Relaxed structures: R-3m RbNdS2(10-14) on Pm-3m BaSnO3(110)

2 cells of RbNdS2(10-14) on 3 of BaSnO3(110), with [1-210] along [001]; the film is strained by −1.7% and −3.3% in the plane and +1.6% along its normal. The learned potential PET-MAD placed the film on the substrate, for up to three pairs of terminations. DFT then relaxed up to 6 Å on each side of the interface, with the rest of the substrate held and the rest of the film rigid, and the same atoms of each slab alone.

The interface (21 Ba, 12 Nd, 63 O, 12 Rb, 24 S and 21 Sn atoms), relaxed in r2SCAN+rVV10:
153
Lattice="4.1233 0 0 0 17.4936 0 0 0 51.84" pbc="T T F"
O 2.063 4.47 6.761
O 2.063 10.302 6.761
O 2.063 16.133 6.761
Ba 0.001 5.684 7.769
Ba 0.001 11.515 7.769
Ba 0.001 17.346 7.769
O 0.001 2.621 7.913
O 0.001 8.452 7.913
O 0.001 14.284 7.913
Sn 2.063 2.974 8.01
Sn 2.063 8.805 8.01
Sn 2.063 14.636 8.01
O 2.062 1.304 9.209
O 2.062 7.136 9.209
O 2.062 12.967 9.209
O 2.058 4.23 9.581
O 2.058 10.061 9.581
O 2.058 15.892 9.581
O 4.123 0.017 10.84
Sn 2.061 5.826 10.844
O 4.123 5.848 10.84
Sn 2.061 11.657 10.844
O 4.123 11.679 10.84
Sn 2.061 17.488 10.844
Ba 4.121 2.889 10.891
Ba 4.121 8.72 10.891
Ba 4.121 14.551 10.891
O 2.062 1.458 12.313
O 2.062 4.373 12.313
O 2.062 7.289 12.313
O 2.062 10.205 12.313
O 2.062 13.12 12.313
O 2.062 16.036 12.313
Ba 0 0 13.771
O 0 2.916 13.771
Sn 2.062 2.916 13.771
Ba 0 5.831 13.771
O 0 8.747 13.771
Sn 2.062 8.747 13.771
Ba 0 11.662 13.771
O 0 14.578 13.771
Sn 2.062 14.578 13.771
O 2.062 1.458 15.229
O 2.062 4.373 15.229
O 2.062 7.289 15.229
O 2.062 10.205 15.229
O 2.062 13.12 15.229
O 2.062 16.036 15.229
O 0 0 16.686
Sn 2.062 0 16.686
Ba 0 2.916 16.686
O 0 5.831 16.686
Sn 2.062 5.831 16.686
Ba 0 8.747 16.686
O 0 11.662 16.686
Sn 2.062 11.662 16.686
Ba 0 14.578 16.686
O 2.062 1.458 18.144
O 2.062 4.373 18.144
O 2.062 7.289 18.144
O 2.062 10.205 18.144
O 2.062 13.12 18.144
O 2.062 16.036 18.144
Ba 0 0 19.602
O 0 2.916 19.602
Sn 2.062 2.916 19.602
Ba 0 5.831 19.602
O 0 8.747 19.602
Sn 2.062 8.747 19.602
Ba 0 11.662 19.602
O 0 14.578 19.602
Sn 2.062 14.578 19.602
O 2.062 1.458 21.06
O 2.062 4.373 21.06
O 2.062 7.289 21.06
O 2.062 10.205 21.06
O 2.062 13.12 21.06
O 2.062 16.036 21.06
Ba 0 14.551 22.436
O 0 0.039 22.516
Ba 0 2.891 22.515
O 0 5.819 22.519
Sn 2.062 5.831 22.523
Ba 0 8.752 22.483
Sn 2.062 11.632 22.514
O 0 11.7 22.463
Sn 2.062 0.018 22.561
O 2.062 4.248 23.846
O 2.062 10.062 23.768
O 2.062 15.982 23.882
O 2.062 7.13 24.147
O 2.062 12.908 24.115
O 2.062 1.309 24.255
O 0 8.634 25.21
Sn 2.062 14.527 25.24
Sn 2.062 8.816 25.347
O 0.001 14.383 25.25
Sn 2.062 3.011 25.428
O 0.001 2.664 25.546
Ba 0.001 5.819 25.492
Ba 0.001 11.551 25.719
Ba 0.001 17.229 25.796
O 2.062 10.308 26.592
O 2.063 4.526 26.711
O 2.063 15.688 26.786
S 0.004 7.37 28.256
Nd 2.065 5.532 28.916
S 0.004 12.753 29.03
Nd 2.065 14.814 29
S 0.003 16.681 29.048
Rb 2.066 9.972 29.178
Rb 2.065 1.483 29.285
S 0.004 3.746 29.422
S 2.066 5.901 31.807
S 2.066 14.609 31.889
Rb 0.005 8.309 32.14
Nd 0.005 12.726 32.07
Nd 0.005 3.993 32.187
Rb 0.005 17.065 32.279
S 2.067 10.791 32.39
S 2.067 2.059 32.464
S 0.006 4.099 35.009
S 0.006 12.846 35.009
Nd 2.066 2.125 35.265
Rb 2.066 6.496 35.266
Nd 2.066 10.872 35.265
Rb 2.066 15.243 35.266
S 0.002 0.146 35.526
S 0.002 8.893 35.526
S 2.068 2.217 38.125
S 2.068 10.964 38.125
Nd 0.004 0.243 38.382
Rb 0.004 4.614 38.383
Nd 0.004 8.989 38.382
Rb 0.004 13.361 38.383
S 2.064 7.01 38.642
S 2.064 15.757 38.642
S 0.005 0.222 41.316
S 0.005 8.969 41.316
Rb 2.067 2.63 41.554
Nd 2.065 7.048 41.564
Rb 2.067 11.377 41.554
Nd 2.065 15.794 41.564
S 0.001 5.068 41.733
S 0.001 13.814 41.733
Nd 0.003 4.931 44.544
S 2.065 6.921 44.467
Nd 0.003 13.678 44.544
S 2.065 15.668 44.467
Rb 0.006 0.629 44.916
S 2.064 3.116 44.882
Rb 0.006 9.376 44.916
S 2.064 11.863 44.882

The strained slab of R-3m RbNdS2(10-14) alone (12 Nd, 12 Rb and 24 S atoms), relaxed in r2SCAN+rVV10:
48
Lattice="4.1233 0 0 0 17.4936 0 0 0 30.24" pbc="T T F"
Rb 2.071 1.465 7.068
Rb 2.071 10.211 7.072
S 0.009 7.691 7.152
S 0.009 16.438 7.15
S 0.009 3.936 7.584
Nd 2.071 5.9 7.567
S 0.009 12.683 7.584
Nd 2.071 14.646 7.566
S 2.071 5.792 10.299
S 2.071 14.539 10.299
Nd 0.009 3.83 10.442
Nd 0.009 12.577 10.442
Rb 0.009 8.267 10.458
Rb 0.009 17.015 10.453
S 2.071 1.942 10.69
S 2.071 10.689 10.69
S 0.01 3.932 13.312
S 0.01 12.678 13.312
Nd 2.07 1.957 13.569
Rb 2.071 6.328 13.57
Nd 2.07 10.704 13.569
Rb 2.071 15.075 13.57
S 0.007 8.725 13.83
S 0.007 17.472 13.83
S 2.072 2.049 16.429
S 2.072 10.796 16.429
Nd 0.008 0.075 16.686
Rb 0.009 4.446 16.686
Nd 0.008 8.822 16.686
Rb 0.009 13.193 16.686
S 2.068 6.843 16.946
S 2.068 15.589 16.946
S 0.009 0.054 19.619
S 0.009 8.801 19.619
Rb 2.071 2.462 19.858
Nd 2.069 6.88 19.868
Rb 2.071 11.209 19.858
Nd 2.069 15.626 19.868
S 0.005 4.9 20.037
S 0.005 13.646 20.037
Nd 0.007 4.763 22.848
S 2.07 6.753 22.771
Nd 0.007 13.51 22.848
S 2.07 15.5 22.771
Rb 0.01 0.461 23.22
S 2.068 2.948 23.186
Rb 0.01 9.208 23.22
S 2.068 11.695 23.186
